Relaxed surfaces of NbNSc (P4/nmm)

Miller indices refer to the conventional cell with roughly a = 3.2 Å, c = 16.3 Å. A slab's termination, or an adsorbate's site, needn't be the most stable one. Unless it was free, the lattice is the bulk crystal's, which may come from another functional.

A (001) slab (4 N, 4 Nb and 4 Sc atoms), relaxed in r2SCAN:
12
Lattice="3.2459 0 0 0 3.2459 0 0 0 28.5471" pbc="T T F"
N 0.811 0.811 7.522
Sc 2.434 2.434 7.531
Sc 0.811 0.811 9.658
N 2.434 2.434 9.7
Nb 2.434 2.434 11.821
Nb 0.811 0.811 13.437
Nb 2.434 2.434 15.11
Nb 0.811 0.811 16.726
N 0.811 0.811 18.847
Sc 2.434 2.434 18.889
Sc 0.811 0.811 21.016
N 2.434 2.434 21.025

A (111) slab (20 N, 20 Nb and 20 Sc atoms), relaxed in r2SCAN with the first 22 atoms held:
60
Lattice="4.5903 0 0 2.2952 15.9873 0 0 0 26.0243" pbc="T T F"
N 2.295 15.946 11.138
Sc 4.59 15.91 11.133
Sc 4.59 2.079 11.446
N 2.295 2.182 11.461
Nb 2.295 4.245 11.76
Nb 4.59 5.849 11.993
Nb 2.295 7.502 12.233
Nb 4.59 9.107 12.465
N 4.59 11.17 12.765
Sc 2.295 11.272 12.78
N 2.295 13.393 13.087
Sc 4.59 13.429 13.092
Sc 2.295 15.581 13.405
N 4.59 15.616 13.41
Sc 2.295 1.75 13.717
N 4.59 1.852 13.732
Nb 4.59 3.915 14.031
Nb 2.295 5.519 14.264
Nb 4.59 7.173 14.504
Nb 2.295 8.777 14.737
N 2.295 10.84 15.036
Sc 4.59 10.943 15.051
Nb 4.59 6.707 7.65
Nb 2.295 8.267 7.679
Nb 4.59 9.806 8.04
N 4.59 11.849 8.27
Sc 2.295 11.971 8.364
N 2.295 14.06 8.65
Sc 4.59 14.063 8.693
Sc 4.59 0.206 8.991
N 2.295 0.277 8.953
Sc 2.295 2.354 9.248
N 4.59 2.51 9.243
Nb 4.59 4.554 9.431
Nb 2.295 6.187 9.594
Nb 4.59 7.825 10.001
Nb 2.295 9.454 10.079
N 2.295 11.551 10.505
Sc 4.59 11.574 10.541
N 4.59 13.731 10.823
Sc 2.295 13.739 10.874
Sc 2.295 13.1 15.299
N 4.59 13.063 15.345
Sc 4.59 15.282 15.609
N 2.295 15.277 15.653
Sc 4.59 1.473 15.946
N 2.295 1.493 15.982
Nb 4.59 5.307 16.513
Nb 2.295 3.564 16.593
Nb 2.295 6.809 16.845
Nb 4.59 8.47 16.956
Sc 2.295 10.666 17.215
N 4.59 10.504 17.258
N 2.295 12.75 17.514
Sc 4.59 12.804 17.485
Sc 2.295 14.922 17.764
N 4.59 14.939 17.832
Sc 2.295 1.033 18.112
N 4.59 1.192 18.214
Nb 4.59 3.166 18.347

A (112) slab (20 N, 20 Nb and 20 Sc atoms), relaxed in r2SCAN:
60
Lattice="4.5903 0 0 0 16.4742 0 0 0 26.7568" pbc="T T F"
Nb 0 9.123 7.611
N 0 11.019 8.088
Sc 2.295 11.159 8.223
N 2.295 13.174 8.799
Nb 2.295 5.412 8.909
Sc 0 13.183 8.869
Nb 0 6.861 9.219
Nb 2.295 8.422 9.361
N 0 15.29 9.418
Sc 2.295 15.233 9.459
Sc 0 0.828 9.977
N 2.295 0.996 9.983
Sc 0 10.383 10.304
N 2.295 10.402 10.251
Nb 2.295 2.983 10.457
Nb 0 4.617 10.783
N 0 12.527 10.899
Sc 2.295 12.51 10.951
Nb 2.295 6.223 11.405
N 2.295 14.693 11.532
Sc 0 14.646 11.578
Nb 0 7.647 11.876
N 0 0.376 12.11
Sc 2.295 0.298 12.167
N 0 9.716 12.43
Sc 2.295 9.742 12.412
Nb 0 2.417 12.654
Nb 2.295 3.931 13.137
Sc 0 11.884 13.06
N 2.295 11.861 13.062
Nb 0 5.509 13.62
Sc 2.295 14.029 13.696
N 0 14.052 13.695
Nb 2.295 7.022 14.103
Sc 0 16.171 14.345
N 2.295 16.198 14.327
Sc 0 9.141 14.589
N 2.295 9.063 14.646
Nb 2.295 1.793 14.881
N 0 11.221 15.225
Sc 2.295 11.268 15.179
Nb 0 3.217 15.352
Sc 0 13.404 15.806
N 2.295 13.386 15.858
Nb 2.295 4.823 15.973
Nb 0 6.456 16.299
N 0 15.511 16.506
Sc 2.295 15.53 16.453
N 0 8.444 16.774
Sc 2.295 8.611 16.78
N 2.295 10.623 17.339
Sc 0 10.68 17.298
Nb 0 1.017 17.396
Nb 2.295 2.579 17.537
Nb 0 4.028 17.848
Sc 2.295 12.731 17.888
N 0 12.74 17.957
Sc 0 14.754 18.534
N 2.295 14.895 18.669
Nb 2.295 0.316 19.145
